Relaxed structures from a DFT study of a regular O atom near the interface of amorphous Al2O3 on amorphous InGaZnO4

They can include metastable forms and reference structures, such as a clean host or a free molecule. Learned potentials proposed many of the starting structures, and made any amorphous part.

A reaction's end (Al52Ga20HIn20O158Zn20, charge +1), relaxed in r2SCAN:
271
Lattice="11 0 0 0 11 0 0 0 25.6374" pbc="T T T"
O 7.569 9.485 0.229
O 0.271 9.922 0.248
Ga 8.293 3.754 0.316
In 2.57 3.955 0.501
Zn 6.943 0.258 0.686
Zn 3.542 0.548 0.682
O 5.695 7.192 0.652
Ga 5.691 5.307 1.068
O 8.967 5.333 1.089
In 3.571 7.517 1.085
O 1.387 7.725 1.143
In 9.406 9.092 1.054
O 5.848 3.237 1.174
In 10.947 6.147 1.168
O 3.838 5.387 1.334
O 9.085 2.666 1.61
Zn 10.99 2.901 1.649
O 3.336 9.831 1.612
O 0.411 0.976 1.748
O 3.087 2.208 1.652
Zn 1.46 9.65 1.843
O 0.931 4.483 2.187
O 5.827 0.296 2.364
O 9.642 7.547 2.538
O 8.786 10.61 2.461
Ga 5.786 2.129 2.571
O 6.395 5.567 2.855
Zn 8.449 5.816 2.942
Ga 10.36 0.31 3.084
O 4.293 7.71 3.087
Ga 2.838 2.034 3.446
Zn 8.855 2.884 3.507
O 0.392 9.736 3.499
In 4.266 9.894 3.5
O 1.049 6.72 3.729
O 7.15 2.121 3.825
O 4.59 2.702 3.893
Zn 4.968 4.715 3.944
Ga 1.327 4.877 3.984
Ga 10.732 7.987 3.974
In 7.37 10.935 4.121
O 2.919 0.387 4.211
O 9.376 4.56 4.244
Zn 2.876 7.122 4.271
In 6.046 7.338 4.254
O 1.615 3.013 4.357
O 10.097 1.47 4.488
O 6.02 9.4 4.474
O 3.198 5.19 4.587
O 7.932 6.904 4.989
Zn 1.587 10.196 5.028
O 2.944 8.844 5.12
Ga 5.742 2.455 5.48
O 6.171 4.272 5.508
O 8.753 10.066 5.471
Zn 0.142 2.946 5.667
O 10.655 8.145 5.779
O 6.605 0.924 5.938
O 0.855 4.914 5.927
In 8.303 4.999 5.943
O 5.046 6.839 6.072
In 2.802 4.09 6.421
In 9.775 0.538 6.471
O 4.172 2.388 6.599
In 8.657 8.242 6.572
Zn 0.285 6.551 6.733
O 0.837 10.762 6.733
In 3.889 8.305 6.904
Zn 2.76 0.949 7.037
O 9.759 2.615 7.042
O 1.529 2.538 7.178
Zn 5.682 5.394 7.262
O 4.166 10.417 7.272
O 9.393 6.312 7.377
O 1.75 7.682 7.611
In 6.368 10.826 7.644
O 7.445 4.386 7.753
O 7.045 8.831 7.794
Ga 0.835 9.301 7.889
O 8.445 0.407 8.134
O 4.048 4.541 8.098
In 8.095 2.537 8.507
Ga 4.426 2.677 8.546
O 10.146 9.063 8.632
O 6.085 1.841 8.65
In 0.236 3.045 8.779
Zn 8.497 5.517 8.99
O 4.187 8.333 9.01
O 3.321 1.161 9.093
O 5.988 6.147 9.125
Ga 3.874 10.236 9.163
O 1.97 9.77 9.352
O 10.931 1.14 9.58
O 9.428 3.817 9.647
Zn 2.294 7.592 9.57
In 6.294 8.15 9.632
O 5.668 10.361 9.844
O 1.698 3.891 9.98
In 9.359 10.907 9.976
Zn 1.64 0.53 10.092
Ga 4.686 5.245 10.064
Ga 10.046 7.907 10.123
O 8.378 7.081 10.193
O 4.548 3.385 10.364
O 0.546 6.923 10.388
Zn 6.107 1.237 10.56
O 8.056 1.483 10.582
O 3.317 6.382 10.711
Ga 2.892 2.988 11.165
O 9.8 9.368 11.304
In 1.149 5.27 11.572
O 2.172 1.386 11.698
In 9.188 2.829 11.696
O 5.704 5.728 11.761
Zn 7.757 6.304 11.918
O 5.866 8.354 11.945
O 3.356 9.237 11.915
Ga 4.203 7.448 11.975
O 5.178 1.181 12.22
O 10.973 3.604 12.254
H 5.787 4.932 12.338
O 8.191 4.536 12.416
Zn 4.994 10.275 12.373
O 2.783 4.219 12.497
O 10.075 1.073 12.789
Ga 0.904 1.319 13.025
Ga 9.788 8.975 13.107
O 8.312 7.768 13.201
Ga 2.173 9.22 13.303
O 0.55 8.267 13.409
Ga 5.834 2.106 13.633
O 0.504 5.611 13.604
O 3.512 6.98 13.553
Zn 3.973 4.915 13.735
O 7.685 2.218 13.791
O 5.761 3.953 13.809
Ga 6.669 8.381 13.765
O 1.495 10.81 13.941
Al 0.04 3.981 14.047
O 6.217 10.14 14.029
Al 7.753 4.061 14.053
O 1.007 2.538 14.345
Al 0.617 6.96 14.641
O 9.49 9.945 14.609
In 9.266 1.095 14.792
O 9.432 3.749 14.845
O 7.469 5.568 15.029
O 3.052 9.147 14.996
O 5.741 7.579 15.236
O 5.275 1.468 15.322
Al 3.654 7.46 15.346
O 4.125 5.673 15.59
O 10.191 7.23 15.614
Al 6.152 10.936 15.615
O 1.962 6.74 15.703
Al 1.97 10.423 15.68
O 3.066 3.421 15.824
Al 5.854 5.686 15.868
Al 1.397 2.51 16.091
O 0.651 4.267 16.115
Al 8.63 6.485 16.075
Al 9.83 8.973 16.072
O 7.785 0.311 16.194
Al 2.406 5.046 16.183
O 2.273 1.004 16.306
Al 4.583 2.748 16.418
O 8.181 8.249 16.357
O 0.477 9.647 16.371
O 10.55 1.858 16.48
Al 9.835 3.561 16.68
O 5.809 4.041 16.719
O 5.505 9.757 16.758
Al 6.51 8.234 16.928
O 8.919 5.119 17.192
O 8.106 2.764 17.253
O 3.935 7.681 17.307
O 6.66 6.393 17.37
Al 7.303 4.26 17.637
O 2.727 10.143 17.639
Al 7.887 1.111 17.773
O 4.298 1.936 17.935
O 2.496 5.218 17.928
Al 4.2 9.318 17.866
O 1.541 2.582 18.067
Al 0.979 9.57 18.086
Al 2.63 1.054 18.151
Al 2.741 6.886 18.383
O 10.313 3.5 18.519
Al 10.878 1.773 18.637
O 1.369 7.942 18.583
O 10.18 9.084 18.555
O 6.472 0.512 18.65
O 9.322 0.777 18.741
Al 1.127 4.294 18.688
O 6.726 8.508 18.706
O 0.886 0.199 18.823
O 0.093 5.742 18.901
Al 7.191 6.789 19.145
Al 9.441 5.04 19.234
O 7.463 4.72 19.334
O 8.925 6.832 19.332
Al 10.684 7.43 19.289
Al 5.115 1.502 19.483
O 4.542 9.341 19.645
Al 9.468 10.281 19.665
Al 6.373 9.962 19.811
O 3.34 0.868 19.882
O 3.458 6.74 19.987
O 5.945 6.382 20.347
O 0.442 1.91 20.443
O 1.855 4.243 20.38
O 5.984 2.794 20.459
O 7.985 10.168 20.524
Al 0.968 0.197 20.721
Al 6.149 4.617 20.795
Al 4.843 7.755 20.771
O 5.564 0.345 20.892
O 2.055 9.756 20.852
O 9.763 4.708 20.959
O 0.099 7.472 21.016
Al 3.748 10.458 20.967
Al 2.94 5.467 21.089
O 10.441 10.364 21.087
Al 1.279 2.984 21.499
O 6.201 8.77 21.466
O 4.375 4.565 21.643
Al 6.595 1.654 21.829
Al 0.053 5.778 21.832
Al 1.655 8.175 21.787
O 3.61 8.27 22.021
O 1.822 6.287 22.181
Al 7.585 9.612 22.154
O 8.26 2.34 22.26
O 7.182 4.855 22.305
Al 8.865 4.192 22.405
O 0.992 0.481 22.535
O 2.686 2.455 22.509
O 0.425 3.973 22.654
O 3.861 10.937 22.772
Al 4.138 3.365 22.926
Al 10.602 10.247 22.88
O 6.983 0.102 23.02
O 9.059 9.081 23.003
O 5.604 2.392 23.136
O 9.782 5.937 23.108
Al 2.461 0.856 23.317
O 0.764 8.868 23.285
O 5.021 6.45 23.589
Al 4.141 7.92 23.646
Al 6.574 5.766 23.708
Al 9.276 7.464 23.774
Al 5.343 10.839 23.756
Al 8.7 1.724 23.882
O 9.997 0.536 24.196
O 9.306 3.542 24.217
O 7.574 7.172 24.197
Al 0.091 3.944 24.347
O 5.357 9.132 24.258
O 4.057 3.484 24.692
O 2.826 8.057 24.779
O 2.139 0.537 24.976
Al 5.71 2.651 25.027
Al 1.041 8.403 25.022
O 6.689 4.614 25.095
O 5.192 0.818 25.245
O 7.498 1.956 25.19
O 0.995 5.16 25.221
O 10.266 7.669 25.238
Al 6.556 8.229 25.206
O 0.584 2.586 25.357
Al 0.436 0.754 25.513

A reaction's end (Al52Ga20HIn20O158Zn20, charge +1), relaxed in r2SCAN:
271
Lattice="11 0 0 0 11 0 0 0 25.6374" pbc="T T T"
O 7.575 9.483 0.224
O 0.279 9.918 0.242
Ga 8.298 3.756 0.315
In 2.574 3.95 0.496
Zn 6.953 0.257 0.685
Zn 3.553 0.541 0.681
O 5.7 7.186 0.65
Ga 5.693 5.302 1.073
O 8.966 5.333 1.096
In 3.575 7.513 1.083
O 1.39 7.721 1.14
In 9.412 9.089 1.05
O 5.853 3.234 1.173
In 10.948 6.145 1.171
O 3.839 5.385 1.325
O 3.09 2.203 1.645
O 9.087 2.665 1.608
Zn 10.991 2.896 1.643
O 3.34 9.819 1.604
O 0.412 0.972 1.744
Zn 1.463 9.645 1.845
O 0.929 4.477 2.184
O 5.824 0.288 2.356
O 9.638 7.548 2.537
O 8.787 10.609 2.454
Ga 5.787 2.122 2.569
O 6.39 5.562 2.863
Zn 8.443 5.819 2.95
Ga 10.36 0.309 3.08
O 4.29 7.703 3.092
Ga 2.837 2.027 3.438
Zn 8.845 2.887 3.503
O 0.39 9.734 3.498
In 4.263 9.885 3.497
O 1.037 6.717 3.72
O 7.15 2.104 3.821
O 4.588 2.692 3.889
Zn 4.972 4.703 3.959
Ga 1.329 4.875 3.977
Ga 10.724 7.988 3.975
In 7.364 10.924 4.114
O 2.907 0.373 4.187
O 9.354 4.556 4.259
Zn 2.86 7.124 4.265
In 6.025 7.326 4.284
O 1.625 3.011 4.358
O 10.095 1.471 4.483
O 6.013 9.393 4.477
O 3.197 5.195 4.575
O 7.923 6.901 4.99
Zn 1.585 10.196 5.035
O 2.938 8.837 5.127
Ga 5.725 2.437 5.487
O 6.163 4.25 5.523
O 8.749 10.058 5.464
Zn 0.119 2.949 5.647
O 10.646 8.133 5.781
O 6.601 0.909 5.937
O 0.843 4.904 5.912
In 8.264 4.997 5.952
O 5.058 6.833 6.125
In 2.791 4.058 6.39
In 9.752 0.541 6.463
O 4.155 2.349 6.587
In 8.648 8.237 6.571
Zn 0.271 6.534 6.732
O 0.804 10.751 6.731
In 3.861 8.29 6.923
O 9.731 2.621 7.032
Zn 2.753 0.937 7.056
O 1.502 2.511 7.157
O 4.141 10.402 7.287
Zn 5.641 5.386 7.35
O 9.382 6.31 7.385
O 1.728 7.681 7.612
In 6.346 10.819 7.644
O 7.418 4.421 7.784
O 7.035 8.818 7.793
Ga 0.798 9.292 7.885
O 8.426 0.414 8.133
O 3.994 4.518 8.055
In 8.076 2.549 8.495
Ga 4.405 2.709 8.546
O 6.068 1.867 8.639
O 10.108 9.064 8.641
In 0.233 3.037 8.757
Zn 8.511 5.521 9.011
O 4.178 8.328 9.034
O 3.315 1.17 9.107
Ga 3.859 10.231 9.184
O 5.933 6.108 9.253
O 1.944 9.771 9.339
O 10.912 1.156 9.617
O 9.429 3.815 9.629
Zn 2.251 7.608 9.571
In 6.29 8.142 9.63
O 5.673 10.373 9.813
O 1.677 3.885 9.974
In 9.343 10.903 9.969
Zn 1.627 0.525 10.097
Ga 9.978 7.904 10.137
O 8.313 7.063 10.23
Ga 4.674 5.271 10.289
O 4.534 3.402 10.383
O 0.483 6.93 10.366
Zn 6.108 1.246 10.526
O 8.056 1.492 10.59
O 3.209 6.41 10.75
Ga 2.863 2.989 11.158
O 9.752 9.365 11.316
In 1.169 5.317 11.545
In 9.231 2.843 11.649
O 2.172 1.385 11.698
Zn 7.541 6.279 11.95
Ga 4.238 7.498 11.949
O 3.381 9.305 11.854
O 5.441 5.855 11.998
O 5.907 8.449 11.96
O 5.231 1.179 12.211
O 10.951 3.694 12.245
Zn 5.018 10.289 12.344
O 8.091 4.494 12.379
O 2.774 4.222 12.49
O 10.098 1.106 12.804
H 5.883 4.267 12.803
Ga 0.936 1.269 13.046
Ga 9.8 8.928 13.111
O 8.309 7.726 13.226
Ga 2.265 9.133 13.317
O 0.565 8.264 13.411
Zn 3.992 5.17 13.51
O 3.349 7.235 13.524
O 0.643 5.613 13.632
Ga 5.932 1.975 13.657
O 5.768 3.867 13.695
Ga 6.702 8.436 13.773
O 7.741 2.227 13.903
O 1.522 10.757 13.921
Al 0.116 3.995 14.024
Al 7.888 4.053 14.069
O 6.256 10.195 14.059
O 1.048 2.534 14.328
O 9.497 9.914 14.609
Al 0.663 6.975 14.65
In 9.318 1.044 14.812
O 9.513 3.842 14.833
O 7.458 5.539 15.009
O 3.112 9.212 15.058
O 5.754 7.603 15.227
O 5.315 1.476 15.348
O 4.14 5.696 15.42
Al 3.659 7.515 15.361
O 10.219 7.224 15.602
O 1.989 6.774 15.75
Al 1.971 10.437 15.662
Al 6.183 10.936 15.668
O 3.084 3.421 15.844
Al 5.847 5.724 15.847
Al 8.655 6.474 16.027
Al 1.425 2.518 16.086
O 0.69 4.269 16.129
Al 2.438 5.053 16.145
Al 9.848 8.962 16.087
O 7.825 0.29 16.227
O 2.284 1.004 16.309
O 8.197 8.223 16.349
O 10.559 1.872 16.446
Al 4.587 2.752 16.429
O 0.49 9.657 16.371
Al 9.866 3.579 16.669
O 5.804 4.064 16.663
O 5.528 9.751 16.785
Al 6.532 8.23 16.939
O 8.107 2.781 17.226
O 8.929 5.13 17.169
O 3.965 7.671 17.303
O 6.647 6.386 17.364
Al 7.303 4.285 17.603
O 2.743 10.153 17.675
Al 7.908 1.134 17.783
O 4.313 1.939 17.942
O 2.542 5.216 17.901
Al 4.209 9.314 17.871
O 1.55 2.577 18.071
Al 0.998 9.579 18.087
Al 2.643 1.05 18.159
Al 2.75 6.884 18.37
O 10.323 3.503 18.504
O 10.186 9.086 18.537
O 6.49 0.522 18.648
O 1.382 7.946 18.574
Al 10.897 1.785 18.664
Al 1.157 4.303 18.657
O 6.755 8.5 18.711
O 0.889 0.203 18.831
O 9.34 0.798 18.752
O 0.113 5.743 18.874
Al 7.207 6.777 19.145
Al 9.458 5.039 19.222
O 7.468 4.724 19.311
O 8.943 6.825 19.326
Al 10.697 7.43 19.276
Al 5.13 1.502 19.489
O 4.562 9.337 19.644
Al 9.484 10.287 19.659
Al 6.39 9.96 19.809
O 3.353 0.872 19.89
O 3.469 6.744 19.976
O 5.957 6.379 20.345
O 1.868 4.25 20.362
O 0.453 1.913 20.455
O 6.001 2.794 20.459
O 8.002 10.173 20.52
Al 0.982 0.195 20.727
Al 6.158 4.614 20.791
Al 4.859 7.754 20.769
O 2.069 9.754 20.848
O 5.579 0.343 20.89
O 9.777 4.705 20.947
O 0.114 7.468 21.002
Al 3.762 10.456 20.967
Al 2.953 5.471 21.079
O 10.455 10.359 21.083
Al 1.296 2.998 21.493
O 6.219 8.769 21.462
O 4.384 4.563 21.634
Al 6.609 1.653 21.831
Al 0.064 5.78 21.826
Al 1.667 8.174 21.781
O 3.624 8.27 22.017
O 1.835 6.287 22.174
Al 7.599 9.615 22.151
O 8.274 2.34 22.258
O 7.194 4.855 22.299
Al 8.877 4.195 22.399
O 1.006 0.47 22.538
O 2.695 2.457 22.505
O 0.439 3.981 22.649
O 3.873 10.938 22.77
Al 4.148 3.366 22.922
Al 10.613 10.242 22.879
O 6.993 0.101 23.018
O 9.069 9.079 23
O 5.615 2.395 23.132
O 9.787 5.939 23.095
Al 2.473 0.857 23.316
O 0.772 8.859 23.28
O 5.029 6.445 23.579
Al 4.149 7.915 23.644
Al 6.582 5.762 23.706
Al 9.282 7.461 23.771
Al 5.354 10.835 23.756
Al 8.712 1.726 23.881
O 10.006 0.535 24.192
O 9.316 3.545 24.213
O 7.582 7.168 24.196
Al 0.101 3.944 24.343
O 5.364 9.127 24.256
O 4.063 3.482 24.688
O 2.832 8.048 24.774
O 2.15 0.536 24.975
Al 5.718 2.651 25.024
Al 1.048 8.396 25.019
O 6.694 4.609 25.092
O 5.202 0.817 25.241
O 7.507 1.956 25.187
O 0.998 5.16 25.221
O 10.271 7.665 25.235
Al 6.562 8.225 25.206
O 0.592 2.584 25.351
Al 0.446 0.75 25.509

A reaction's end (Al52Ga20HIn20O158Zn20, charge +1), relaxed in r2SCAN:
271
Lattice="11 0 0 0 11 0 0 0 25.6374" pbc="T T T"
O 7.572 9.486 0.218
O 0.277 9.918 0.24
Ga 8.302 3.758 0.314
In 2.575 3.95 0.5
Zn 6.954 0.26 0.683
Zn 3.55 0.542 0.677
O 5.704 7.193 0.667
In 9.408 9.088 1.046
Ga 5.693 5.304 1.075
O 8.97 5.332 1.105
In 3.574 7.513 1.081
O 1.388 7.722 1.143
O 5.844 3.231 1.173
In 10.949 6.144 1.178
O 3.839 5.386 1.329
O 9.085 2.664 1.609
Zn 10.99 2.895 1.64
O 3.335 9.822 1.603
O 0.411 0.97 1.741
O 3.085 2.201 1.65
Zn 1.457 9.647 1.844
O 0.93 4.471 2.194
O 5.822 0.29 2.357
O 8.78 10.613 2.446
O 9.633 7.553 2.541
Ga 5.781 2.124 2.571
O 6.384 5.558 2.869
Zn 8.44 5.821 2.957
Ga 10.353 0.31 3.075
O 4.277 7.701 3.096
Ga 2.83 2.027 3.444
Zn 8.842 2.889 3.502
O 0.386 9.738 3.502
In 4.254 9.883 3.496
O 1.024 6.712 3.728
O 7.144 2.109 3.825
O 4.582 2.692 3.895
Zn 4.96 4.704 3.958
Ga 1.32 4.869 3.989
Ga 10.719 7.993 3.978
In 7.352 10.923 4.104
O 2.904 0.373 4.19
O 9.35 4.555 4.266
Zn 2.846 7.123 4.265
In 6.014 7.324 4.284
O 1.625 3.006 4.382
O 10.094 1.474 4.479
O 6.004 9.391 4.477
O 3.188 5.195 4.587
O 7.912 6.891 4.99
Zn 1.579 10.208 5.04
O 2.922 8.838 5.128
O 8.742 10.051 5.443
Ga 5.717 2.438 5.489
O 6.149 4.254 5.532
Zn 0.123 2.947 5.674
O 10.636 8.132 5.787
O 6.588 0.908 5.935
O 0.839 4.902 5.928
In 8.26 4.989 5.959
O 5.045 6.833 6.125
In 9.736 0.54 6.442
In 2.788 4.062 6.409
O 4.152 2.356 6.607
In 8.635 8.231 6.559
Zn 0.257 6.531 6.739
O 0.79 10.755 6.738
In 3.844 8.291 6.921
O 9.735 2.612 7.046
Zn 2.746 0.939 7.086
O 1.503 2.522 7.201
Zn 5.639 5.38 7.338
O 4.122 10.4 7.306
O 9.37 6.304 7.393
O 1.714 7.676 7.618
In 6.325 10.817 7.639
O 7.415 4.402 7.789
O 7.024 8.818 7.769
Ga 0.79 9.288 7.883
O 8.423 0.401 8.117
O 3.993 4.521 8.088
In 8.075 2.53 8.506
Ga 4.408 2.695 8.564
O 6.067 1.846 8.66
O 10.105 9.053 8.654
In 0.223 3.046 8.796
Zn 8.509 5.498 9.024
O 4.155 8.314 9.029
O 3.314 1.161 9.127
O 5.933 6.111 9.236
Ga 3.842 10.213 9.216
O 1.921 9.776 9.344
Zn 2.231 7.603 9.584
In 6.268 8.146 9.597
O 10.883 1.187 9.712
O 9.399 3.782 9.664
O 5.677 10.343 9.803
In 9.347 10.853 9.932
Zn 1.615 0.53 10.113
O 1.651 3.874 10.05
Ga 4.637 5.275 10.232
O 8.31 7.06 10.223
Ga 9.985 7.885 10.155
O 4.545 3.403 10.387
O 0.485 6.911 10.386
Zn 6.104 1.2 10.544
O 8.053 1.432 10.592
O 3.196 6.4 10.751
Ga 2.887 2.991 11.192
O 9.741 9.347 11.322
In 1.206 5.328 11.618
O 2.195 1.383 11.706
In 9.289 2.671 11.685
O 3.429 9.322 11.809
Zn 7.444 6.494 11.949
H 6.988 4.269 12.043
O 5.446 5.858 11.959
Ga 4.25 7.462 11.969
O 5.949 8.409 11.996
O 5.243 1.169 12.234
O 10.774 3.841 12.306
O 7.9 4.502 12.3
Zn 5.037 10.274 12.389
O 2.833 4.217 12.531
O 10.18 1.014 12.796
Ga 1.003 1.222 13.079
Ga 9.838 8.95 13.127
O 8.336 7.74 13.261
Ga 2.34 9.099 13.319
Zn 4.342 4.872 13.436
O 0.583 8.279 13.416
O 3.296 7.333 13.508
Ga 5.96 1.97 13.682
O 7.831 2.175 13.741
O 0.697 5.619 13.68
Ga 6.732 8.447 13.836
O 5.895 3.791 13.933
O 1.598 10.727 13.929
Al 0.069 4.032 14.086
Al 7.747 4.02 14.118
O 6.279 10.199 14.078
O 1.005 2.542 14.302
O 9.508 9.91 14.636
Al 0.69 7.005 14.668
In 9.34 1.03 14.801
O 9.427 3.87 14.832
O 7.456 5.58 15.013
O 3.185 9.23 15.095
O 5.752 7.609 15.246
O 4.151 5.688 15.33
Al 3.684 7.507 15.331
O 5.339 1.447 15.377
O 10.237 7.231 15.622
Al 2.016 10.422 15.676
Al 6.199 10.926 15.694
O 3.083 3.409 15.821
O 2.013 6.8 15.771
Al 5.836 5.713 15.852
Al 8.668 6.48 16.021
Al 1.415 2.526 16.064
O 0.668 4.272 16.07
Al 2.462 5.058 16.079
Al 9.861 8.963 16.126
O 7.842 0.309 16.227
O 2.263 1.01 16.3
O 8.196 8.225 16.349
O 10.538 1.888 16.425
Al 4.603 2.762 16.408
O 0.518 9.651 16.362
Al 9.825 3.582 16.667
O 5.77 4.095 16.742
O 5.553 9.745 16.81
Al 6.535 8.214 16.959
O 8.083 2.809 17.225
O 8.927 5.147 17.184
O 3.989 7.657 17.304
O 6.648 6.383 17.384
Al 7.288 4.322 17.63
O 2.754 10.166 17.672
Al 7.91 1.157 17.78
O 4.307 1.946 17.927
O 2.535 5.209 17.853
Al 4.209 9.305 17.86
Al 2.647 1.067 18.142
O 1.54 2.586 18.053
Al 1.011 9.587 18.078
Al 2.747 6.875 18.336
O 10.319 3.51 18.494
O 10.181 9.094 18.501
O 6.495 0.54 18.644
Al 1.168 4.31 18.642
O 1.388 7.955 18.568
O 9.342 0.813 18.748
Al 10.9 1.796 18.667
O 6.77 8.501 18.727
O 0.889 0.208 18.825
O 0.125 5.748 18.871
Al 9.467 5.047 19.22
Al 7.218 6.783 19.164
O 7.481 4.739 19.337
O 8.956 6.835 19.335
Al 10.707 7.436 19.267
Al 5.128 1.519 19.474
O 4.563 9.346 19.637
Al 9.485 10.293 19.643
Al 6.392 9.971 19.802
O 3.347 0.891 19.881
O 3.467 6.74 19.95
O 1.88 4.248 20.347
O 5.958 6.388 20.357
O 0.457 1.917 20.452
O 5.997 2.806 20.456
O 8.005 10.186 20.515
Al 0.988 0.198 20.718
Al 6.158 4.624 20.799
Al 4.852 7.764 20.752
O 2.083 9.761 20.846
O 5.575 0.356 20.879
O 9.787 4.708 20.945
O 0.12 7.479 20.994
Al 3.77 10.48 20.951
Al 2.956 5.478 21.066
O 10.462 10.353 21.066
Al 1.303 3.005 21.485
O 6.212 8.783 21.46
O 4.383 4.574 21.64
Al 6.604 1.662 21.826
Al 0.066 5.789 21.82
Al 1.674 8.176 21.774
O 3.622 8.244 22.015
Al 7.598 9.622 22.143
O 1.833 6.285 22.164
O 8.272 2.345 22.255
O 7.197 4.859 22.306
Al 8.881 4.199 22.395
O 1.004 0.47 22.531
O 2.697 2.457 22.501
O 0.446 3.983 22.647
O 3.874 10.938 22.762
Al 4.146 3.373 22.923
Al 10.614 10.241 22.867
O 6.988 0.105 23.012
O 9.069 9.082 22.992
O 5.615 2.404 23.131
O 9.789 5.946 23.09
Al 2.473 0.856 23.309
O 0.772 8.859 23.275
O 5.03 6.437 23.614
Al 4.147 7.906 23.643
Al 6.587 5.762 23.714
Al 9.282 7.466 23.767
Al 5.352 10.83 23.752
Al 8.712 1.729 23.877
O 10.006 0.536 24.185
O 9.319 3.549 24.211
O 7.584 7.17 24.199
Al 0.105 3.943 24.341
O 5.359 9.124 24.256
O 4.061 3.48 24.691
O 2.829 8.047 24.774
O 2.149 0.536 24.969
Al 5.716 2.648 25.024
Al 1.045 8.396 25.016
O 6.701 4.613 25.103
O 5.2 0.814 25.238
O 7.507 1.958 25.184
O 0.997 5.158 25.227
O 10.27 7.665 25.234
Al 6.558 8.224 25.206
O 0.592 2.583 25.35
Al 0.444 0.749 25.503
